Relaxed structures from a DFT study of the ligand transfer F* + BCl3 → Cl* + BFCl2, which hands Cl to a top Zr atom (originally bonded to 6 F) on β-ZrF4(100)

They can include metastable forms and reference structures, such as a clean host or a free molecule. Learned potentials proposed many of the starting structures, and made any amorphous part.

A slab (BCl3F128Zr32), relaxed in r2SCAN+rVV10 with the first 54 atoms held:
164
Lattice="12.5928 0 0 3.1541 12.1914 0 0 0 30" pbc="T T F"
F 8.293 0.229 6.013
F 3.203 1.425 6
F 3.574 6.325 6.014
F 11.076 7.521 6
F 10.513 4.226 6.604
F 6.764 6.041 6.618
F 5.794 10.322 6.604
F 14.638 12.137 6.618
F 1.495 4.386 6.896
F 9.369 10.482 6.896
F 5.878 0.895 7.079
F 13.751 6.991 7.079
F 4.005 3.724 7.285
F 11.879 9.819 7.285
Zr 4.113 1.719 7.613
Zr 2.83 5.574 7.57
Zr 11.987 7.815 7.613
Zr 10.704 11.67 7.57
F 10.845 2.102 8.087
F 6.126 8.197 8.088
F 8.74 5.354 8.188
F 4.021 11.45 8.188
F 11.486 5.972 8.32
F 6.767 12.068 8.32
F 4.787 5.819 8.4
F 12.66 11.915 8.4
Zr 11.532 0.152 8.48
Zr 10.416 4.125 8.471
Zr 6.812 6.248 8.48
Zr 5.697 10.221 8.471
F 7.436 0.999 9.049
F 2.662 2.151 9
F 2.717 7.094 9.049
F 10.536 8.247 9.001
F 0.376 1.393 9.327
F 5.309 2.244 9.284
F 8.855 3.015 9.265
F 12.305 3.808 9.312
F 6.688 4.335 9.289
F 8.249 7.488 9.327
F 13.182 8.34 9.285
F 4.135 9.111 9.265
F 7.586 9.904 9.312
F 14.561 10.431 9.289
F 2.225 4.56 9.396
F 10.1 10.656 9.396
F 10.72 0.757 10.428
Zr 7.088 2.545 10.386
Zr 1.327 2.974 10.4
F 10.132 5.055 10.414
F 6.001 6.853 10.428
Zr 2.369 8.641 10.386
Zr 9.201 9.069 10.4
F 5.413 11.15 10.414
F 6.195 0.96 11.445
F 14.09 7.045 11.437
F 9.705 7.287 11.446
F 1.833 1.195 11.452
F 8.637 1.643 11.493
F 3.102 3.346 11.484
F 8.028 4.055 11.461
F 13.397 4.636 11.549
F 3.923 7.742 11.488
F 10.96 9.433 11.499
F 3.312 10.152 11.458
F 8.664 10.745 11.53
F 12.281 2.46 11.567
F 5.623 3.468 11.562
F 7.563 8.555 11.563
F 13.5 9.578 11.552
Zr 9.382 5.392 12.341
Zr 4.662 11.486 12.346
F 12.21 0.097 12.362
Zr 10.609 1.464 12.367
F 10.288 3.486 12.386
F 7.494 6.194 12.367
Zr 5.887 7.561 12.368
F 5.576 9.585 12.389
F 12.961 11.784 12.744
F 5.093 5.682 12.753
F 11.387 5.681 12.767
F 6.668 11.784 12.787
F 2.693 5.189 13.135
F 12.476 7.883 13.119
F 10.559 11.264 13.116
F 4.606 1.789 13.205
Zr 4.294 3.815 13.173
Zr 13.399 5.992 13.157
Zr 12.178 9.913 13.171
Zr 8.685 12.079 13.155
F 1.487 0.646 13.972
F 6.924 1.259 13.95
F 9.309 1.793 13.986
F 2.615 2.855 13.992
F 8.624 4.343 14.024
F 9.389 6.762 13.961
F 2.176 7.364 13.971
F 4.574 7.882 13.974
F 8.377 10.114 14.008
F 3.892 10.42 14.013
F 11.809 1.857 14.092
F 6.233 3.662 14.062
F 13.062 4.072 14.064
F 7.083 7.956 14.081
F 10.572 8.931 14.087
F 14.079 9.742 14.081
F 4.921 0.137 15.11
Zr 0.973 2.314 15.144
Zr 7.814 2.726 15.108
F 4.164 4.58 15.114
F 12.715 6.326 15.089
Zr 8.853 8.406 15.135
Zr 3.101 8.819 15.129
F 12.029 10.752 15.086
F 2.689 1.479 16.128
F 9.601 3.207 16.111
F 4.873 9.253 16.117
F 8.227 0.979 16.225
F 6.037 2.201 16.171
F 8.073 6.753 16.203
F 3.503 7.016 16.19
F 13.953 8.31 16.24
F 9.747 10.019 16.247
F 0.301 0.695 16.309
F 1.89 3.886 16.251
F 10.454 7.568 16.27
F 12.158 3.054 16.481
F 7.374 4.206 16.53
F 7.45 9.135 16.471
F 15.263 10.372 16.466
Zr 4.501 1.106 17.038
Zr 12.368 7.227 17.042
Zr 11.229 11.244 17.034
Zr 3.338 5.124 17.056
F 11.45 5.363 17.124
F 6.728 11.451 17.131
F 13.285 11.773 17.125
F 5.393 5.704 17.2
F 11.972 9.306 17.314
F 4.121 3.2 17.372
F 14.072 6.045 17.415
F 9.378 12.173 17.456
Zr 10.672 3.556 17.926
Zr 7.307 5.736 17.9
Zr 5.997 9.592 17.942
Zr 15.171 11.824 17.934
F 9.245 5.224 18.214
F 4.485 11.118 18.171
F 11.366 1.527 18.309
F 7.001 7.651 18.449
F 9.103 2.721 18.626
F 4.552 8.532 18.608
F 1.654 2.238 18.675
F 4.247 1.096 18.911
F 3.447 5.224 18.926
F 12.171 7.236 18.907
F 11.384 11.332 18.902
F 14.522 10.714 19.307
F 6.791 4.923 19.512
F 6.849 10.159 19.527
Cl 11.874 4.083 19.9
B 1.634 2 19.976
Cl 0.634 0.633 20.496
Cl 2.559 2.905 21.094

A slab (BCl3F128Zr32), relaxed in r2SCAN+rVV10 with the first 54 atoms held:
164
Lattice="12.5928 0 0 3.1541 12.1914 0 0 0 30" pbc="T T F"
F 8.293 0.229 6.013
F 3.203 1.425 6
F 3.574 6.325 6.014
F 11.076 7.521 6
F 10.513 4.226 6.604
F 6.764 6.041 6.618
F 5.794 10.322 6.604
F 14.638 12.137 6.617
F 1.495 4.386 6.896
F 9.369 10.482 6.896
F 5.878 0.895 7.079
F 13.751 6.991 7.079
F 4.005 3.724 7.285
F 11.879 9.819 7.285
Zr 4.113 1.719 7.613
Zr 2.83 5.574 7.57
Zr 11.987 7.815 7.613
Zr 10.704 11.67 7.57
F 10.845 2.102 8.087
F 6.126 8.197 8.088
F 8.74 5.354 8.188
F 4.021 11.45 8.188
F 11.486 5.972 8.32
F 6.767 12.068 8.32
F 4.787 5.819 8.4
F 12.66 11.915 8.4
Zr 11.532 0.152 8.48
Zr 10.416 4.125 8.471
Zr 6.812 6.248 8.48
Zr 5.697 10.221 8.471
F 7.436 0.999 9.049
F 2.662 2.151 9
F 2.717 7.094 9.049
F 10.536 8.247 9.001
F 0.376 1.393 9.327
F 5.309 2.244 9.284
F 8.855 3.015 9.265
F 12.305 3.808 9.312
F 6.688 4.335 9.289
F 8.249 7.488 9.327
F 13.182 8.34 9.285
F 4.135 9.111 9.265
F 7.586 9.904 9.312
F 14.561 10.431 9.289
F 2.225 4.56 9.396
F 10.1 10.656 9.396
F 10.72 0.757 10.428
Zr 7.088 2.545 10.386
Zr 1.327 2.974 10.4
F 10.132 5.055 10.414
F 6.001 6.853 10.428
Zr 2.369 8.641 10.386
Zr 9.201 9.069 10.4
F 5.413 11.15 10.414
F 6.192 0.949 11.423
F 14.05 7.068 11.447
F 10.992 9.465 11.445
F 1.838 1.202 11.454
F 8.637 1.638 11.508
F 3.1 3.354 11.485
F 8.036 4.042 11.473
F 13.397 4.654 11.527
F 9.723 7.29 11.455
F 3.914 7.722 11.484
F 3.318 10.136 11.454
F 12.282 2.46 11.563
F 5.63 3.476 11.561
F 7.578 8.541 11.581
F 13.496 9.571 11.558
F 8.681 10.724 11.558
F 12.214 0.085 12.326
Zr 9.387 5.387 12.346
Zr 4.665 11.486 12.334
Zr 10.612 1.458 12.37
F 10.299 3.482 12.386
F 7.498 6.182 12.35
Zr 5.882 7.559 12.367
F 5.591 9.58 12.36
F 5.105 5.686 12.763
F 11.39 5.685 12.796
F 6.667 11.795 12.768
F 12.956 11.789 12.789
F 2.708 5.21 13.114
F 4.597 1.794 13.159
Zr 4.298 3.824 13.17
Zr 13.412 5.992 13.158
F 12.442 7.885 13.226
Zr 12.154 9.904 13.157
F 10.562 11.303 13.154
Zr 8.677 12.092 13.153
F 10.378 8.962 13.848
F 6.922 1.32 13.893
F 2.176 7.399 13.947
F 1.497 0.639 13.98
F 9.345 1.816 14.034
F 2.646 2.862 14.009
F 13.107 4.048 13.985
F 9.35 6.711 13.979
F 4.575 7.904 13.968
F 14.088 9.774 14.039
F 3.926 10.423 13.979
F 11.836 1.802 14.062
F 6.206 3.661 14.085
F 8.656 4.299 14.054
F 7.081 7.901 14.104
F 8.279 10.174 14.066
F 4.966 0.226 15.105
Zr 0.989 2.311 15.125
Zr 7.802 2.706 15.112
F 4.141 4.612 15.114
F 12.852 6.259 15.135
Zr 8.844 8.416 15.101
Zr 3.084 8.865 15.118
F 11.967 10.513 15.129
F 10.667 7.686 15.975
F 8.181 0.825 16.12
F 2.716 1.504 16.123
F 4.829 9.252 16.133
F 12.027 3.209 16.173
F 3.457 7.032 16.174
F 6.12 2.221 16.28
F 1.852 3.876 16.293
F 13.945 8.41 16.263
F 9.691 9.962 16.274
F 15.299 10.55 16.299
F 0.352 0.828 16.439
F 9.405 3.066 16.402
F 7.328 4.355 16.382
F 8.353 6.796 16.381
F 7.378 9.083 16.442
F 11.243 5.466 16.969
Zr 12.387 7.254 17.019
Zr 4.501 1.125 17.059
Zr 3.322 5.146 17.052
Zr 11.176 11.176 17.07
F 6.741 11.468 17.09
F 5.391 5.769 17.211
F 13.205 11.614 17.165
F 4.13 3.232 17.348
F 14.062 6.081 17.442
F 11.912 9.251 17.481
F 9.341 12.146 17.461
F 11.038 1.599 17.831
Zr 10.875 3.641 17.846
Zr 7.302 5.734 17.884
Zr 5.976 9.631 17.937
Zr 15.102 11.811 17.965
F 4.483 11.153 18.155
F 9.191 4.891 18.323
F 7.012 7.616 18.474
F 4.591 8.532 18.644
F 12.534 3.931 18.7
F 4.222 1.134 18.915
F 3.462 5.239 18.916
F 12.011 7.052 18.855
F 14.726 10.233 18.915
F 11.246 11.327 18.939
F 6.798 4.832 19.455
F 6.933 10.151 19.476
F 10.441 0.18 19.804
Cl 0.287 1.07 20.019
Cl 10.212 2.837 20.278
B 11.054 1.095 20.644
Cl 10.93 0.779 22.373

A slab (BCl3F128Zr32), relaxed in r2SCAN+rVV10 with the first 54 atoms held:
164
Lattice="12.5928 0 0 3.1541 12.1914 0 0 0 30" pbc="T T F"
F 8.293 0.229 6.013
F 3.203 1.425 6
F 3.574 6.325 6.014
F 11.076 7.521 6
F 10.513 4.226 6.604
F 6.764 6.041 6.618
F 5.794 10.322 6.604
F 14.638 12.137 6.618
F 1.495 4.386 6.896
F 9.369 10.482 6.896
F 5.878 0.895 7.079
F 13.751 6.991 7.079
F 4.005 3.724 7.285
F 11.879 9.819 7.285
Zr 4.113 1.719 7.613
Zr 2.83 5.574 7.57
Zr 11.987 7.815 7.613
Zr 10.704 11.67 7.57
F 10.845 2.102 8.087
F 6.126 8.197 8.088
F 8.74 5.354 8.188
F 4.021 11.45 8.188
F 11.486 5.972 8.32
F 6.767 12.068 8.32
F 4.787 5.819 8.4
F 12.66 11.915 8.4
Zr 11.532 0.152 8.48
Zr 10.416 4.125 8.471
Zr 6.812 6.248 8.48
Zr 5.697 10.221 8.471
F 7.436 0.999 9.049
F 2.662 2.151 9
F 2.717 7.094 9.049
F 10.536 8.247 9.001
F 0.376 1.393 9.327
F 5.309 2.244 9.284
F 8.855 3.015 9.265
F 12.305 3.808 9.312
F 6.688 4.335 9.289
F 8.249 7.488 9.327
F 13.182 8.34 9.285
F 4.135 9.111 9.265
F 7.586 9.904 9.312
F 14.561 10.431 9.289
F 2.225 4.56 9.396
F 10.1 10.656 9.396
F 10.72 0.757 10.428
Zr 7.088 2.545 10.386
Zr 1.327 2.974 10.4
F 10.132 5.055 10.414
F 6.001 6.853 10.428
Zr 2.369 8.641 10.386
Zr 9.201 9.069 10.4
F 5.413 11.15 10.414
F 1.832 1.194 11.449
F 14.081 7.045 11.43
F 9.701 7.287 11.448
F 6.216 0.961 11.46
F 8.644 1.645 11.488
F 3.094 3.346 11.497
F 8.029 4.054 11.457
F 13.397 4.642 11.539
F 3.919 7.737 11.487
F 10.965 9.431 11.494
F 3.31 10.152 11.46
F 8.666 10.744 11.537
F 12.282 2.461 11.569
F 5.623 3.478 11.557
F 7.558 8.559 11.56
F 13.5 9.57 11.559
Zr 9.38 5.387 12.344
Zr 4.66 11.488 12.346
F 12.209 0.098 12.366
Zr 10.607 1.462 12.367
F 10.291 3.484 12.396
F 7.493 6.194 12.361
Zr 5.885 7.563 12.365
F 5.568 9.587 12.387
F 12.962 11.779 12.744
F 5.097 5.684 12.759
F 11.389 5.684 12.768
F 6.663 11.782 12.778
F 2.693 5.184 13.145
Zr 13.405 5.995 13.146
F 12.476 7.884 13.141
F 10.56 11.261 13.116
F 4.614 1.787 13.17
Zr 4.307 3.817 13.178
Zr 12.172 9.913 13.175
Zr 8.676 12.075 13.166
F 2.185 7.378 13.948
F 1.494 0.664 13.969
F 6.909 1.212 14.018
F 9.288 1.77 13.974
F 2.658 2.851 14.031
F 13.071 4.049 14.026
F 8.605 4.324 14.016
F 9.379 6.745 13.96
F 4.576 7.892 13.974
F 8.371 10.135 14.031
F 3.892 10.436 14.023
F 11.798 1.853 14.099
F 6.232 3.621 14.072
F 7.083 7.966 14.067
F 10.546 8.928 14.061
F 14.083 9.76 14.082
F 4.836 0.17 15.104
Zr 0.976 2.336 15.13
Zr 7.825 2.702 15.13
F 4.189 4.607 15.113
F 12.756 6.293 15.085
Zr 8.843 8.393 15.133
Zr 3.096 8.826 15.127
F 12.024 10.723 15.111
F 9.62 3.192 16.061
F 4.864 9.263 16.116
F 2.628 1.498 16.204
F 6.069 2.19 16.217
F 1.893 3.931 16.226
F 8.046 6.763 16.189
F 3.504 7.031 16.187
F 10.46 7.527 16.226
F 13.929 8.308 16.212
F 0.284 0.68 16.28
F 8.29 0.945 16.269
F 9.746 9.962 16.257
F 12.202 3.045 16.492
F 7.4 4.214 16.525
F 7.428 9.158 16.455
F 15.248 10.343 16.516
Zr 12.362 7.203 17.032
Zr 4.494 1.117 17.052
Zr 3.347 5.139 17.056
F 11.477 5.336 17.075
Zr 11.199 11.202 17.059
F 5.398 5.7 17.233
F 6.692 11.483 17.214
F 4.103 3.201 17.343
F 11.939 9.252 17.346
F 13.265 11.575 17.315
F 14.091 6.07 17.432
F 9.358 12.128 17.371
Zr 10.634 3.584 17.907
Zr 7.326 5.731 17.913
Zr 5.993 9.567 17.949
Zr 15.194 11.89 17.899
F 11.157 1.53 18.169
F 9.288 5.337 18.187
F 4.437 11.012 18.216
F 7.046 7.647 18.441
F 8.988 2.876 18.602
F 4.588 8.436 18.592
F 4.468 1.154 18.931
F 3.424 5.164 18.932
F 12.142 7.16 18.896
F 11.237 11.245 18.935
Cl 1.334 1.671 19.144
F 11.62 3.961 19.472
F 6.883 10.084 19.531
F 6.849 4.957 19.553
F 14.875 11.461 19.709
B 1.208 1.173 20.871
Cl 5.418 12.134 21.427
Cl 12.645 1.973 21.856

A slab (ClF127Zr32), relaxed in r2SCAN+rVV10 with the first 54 atoms held:
160
Lattice="12.5928 0 0 3.1541 12.1914 0 0 0 30" pbc="T T F"
F 8.293 0.229 6.014
F 3.203 1.425 6
F 3.574 6.325 6.014
F 11.076 7.521 6
F 10.513 4.226 6.604
F 6.764 6.041 6.618
F 5.794 10.322 6.604
F 14.638 12.137 6.618
F 1.495 4.386 6.896
F 9.369 10.482 6.896
F 5.878 0.895 7.079
F 13.751 6.991 7.079
F 4.005 3.724 7.285
F 11.879 9.819 7.285
Zr 4.113 1.719 7.613
Zr 2.83 5.574 7.57
Zr 11.987 7.815 7.613
Zr 10.704 11.67 7.57
F 10.845 2.102 8.087
F 6.126 8.197 8.088
F 8.74 5.354 8.188
F 4.021 11.45 8.188
F 11.486 5.972 8.32
F 6.767 12.068 8.32
F 4.787 5.819 8.4
F 12.66 11.915 8.4
Zr 11.532 0.152 8.48
Zr 10.416 4.125 8.471
Zr 6.812 6.248 8.48
Zr 5.697 10.221 8.471
F 7.436 0.999 9.049
F 2.662 2.151 9
F 2.717 7.094 9.049
F 10.536 8.247 9.001
F 0.376 1.393 9.327
F 5.309 2.244 9.284
F 8.855 3.015 9.265
F 12.305 3.808 9.312
F 6.688 4.335 9.289
F 8.249 7.488 9.327
F 13.182 8.34 9.285
F 4.135 9.111 9.265
F 7.586 9.904 9.312
F 14.561 10.431 9.289
F 2.225 4.56 9.396
F 10.1 10.656 9.396
F 10.72 0.757 10.428
Zr 7.088 2.545 10.386
Zr 1.327 2.974 10.4
F 10.132 5.055 10.414
F 6.001 6.853 10.428
Zr 2.369 8.641 10.386
Zr 9.201 9.069 10.4
F 5.413 11.15 10.414
F 6.209 0.953 11.438
F 1.831 1.193 11.448
F 14.081 7.049 11.44
F 9.704 7.287 11.448
F 8.641 1.645 11.491
F 3.088 3.342 11.502
F 8.029 4.056 11.461
F 13.391 4.644 11.539
F 3.921 7.741 11.491
F 10.965 9.433 11.497
F 3.31 10.152 11.458
F 8.669 10.739 11.537
F 12.281 2.461 11.565
F 5.623 3.477 11.555
F 7.562 8.555 11.564
F 13.496 9.571 11.556
Zr 9.381 5.391 12.344
Zr 4.662 11.486 12.343
F 12.213 0.099 12.365
Zr 10.607 1.465 12.367
F 10.29 3.488 12.389
F 7.491 6.192 12.368
Zr 5.888 7.56 12.367
F 5.572 9.583 12.388
F 5.086 5.686 12.746
F 12.964 11.783 12.748
F 11.388 5.682 12.775
F 6.668 11.78 12.77
F 4.608 1.79 13.15
F 2.686 5.172 13.139
F 10.563 11.271 13.123
Zr 4.302 3.817 13.178
Zr 13.401 5.987 13.157
F 12.479 7.883 13.158
Zr 12.175 9.914 13.174
Zr 8.682 12.084 13.154
F 1.507 0.659 13.967
F 6.91 1.258 13.962
F 9.301 1.793 13.982
F 13.084 4.033 14.031
F 8.619 4.339 14.024
F 9.382 6.757 13.963
F 2.193 7.36 13.954
F 4.586 7.886 13.983
F 8.366 10.14 14.034
F 3.896 10.43 14.018
F 11.803 1.855 14.085
F 2.677 2.839 14.07
F 6.226 3.655 14.067
F 7.089 7.957 14.082
F 10.544 8.941 14.059
F 14.092 9.751 14.071
F 4.859 0.187 15.088
Zr 0.972 2.308 15.139
Zr 7.819 2.725 15.121
F 4.173 4.628 15.108
F 12.75 6.273 15.096
Zr 8.85 8.407 15.136
Zr 3.1 8.818 15.119
F 12.035 10.73 15.1
F 9.582 3.196 16.127
F 4.86 9.289 16.123
F 0.22 0.657 16.237
F 8.219 0.958 16.21
F 2.593 1.474 16.246
F 6.045 2.203 16.189
F 8.112 6.76 16.235
F 3.504 7.045 16.205
F 10.486 7.57 16.232
F 13.926 8.294 16.194
F 1.871 3.91 16.252
F 9.746 9.998 16.256
F 12.16 3.034 16.48
F 7.358 4.222 16.52
F 7.437 9.131 16.47
F 15.228 10.324 16.505
Zr 4.488 1.12 17.039
Zr 3.338 5.138 17.049
Zr 12.369 7.218 17.047
Zr 11.212 11.237 17.044
F 11.449 5.361 17.137
F 6.728 11.454 17.119
F 5.394 5.713 17.202
F 13.268 11.823 17.174
F 4.103 3.207 17.334
F 11.983 9.308 17.329
F 14.082 6.064 17.438
F 9.359 12.157 17.421
Zr 7.304 5.735 17.909
Zr 5.995 9.624 17.947
Zr 15.167 11.818 17.907
Zr 10.714 3.525 17.954
F 9.217 5.128 18.235
F 4.497 11.232 18.206
F 11.666 1.537 18.443
F 6.955 7.65 18.443
F 9.23 2.529 18.628
F 4.515 8.626 18.625
F 4.288 1.122 18.902
F 3.46 5.208 18.917
F 12.168 7.239 18.911
F 11.327 11.314 18.911
F 11.625 4.041 19.517
F 6.792 4.927 19.522
F 6.897 10.16 19.509
Cl 14.504 10.736 19.853
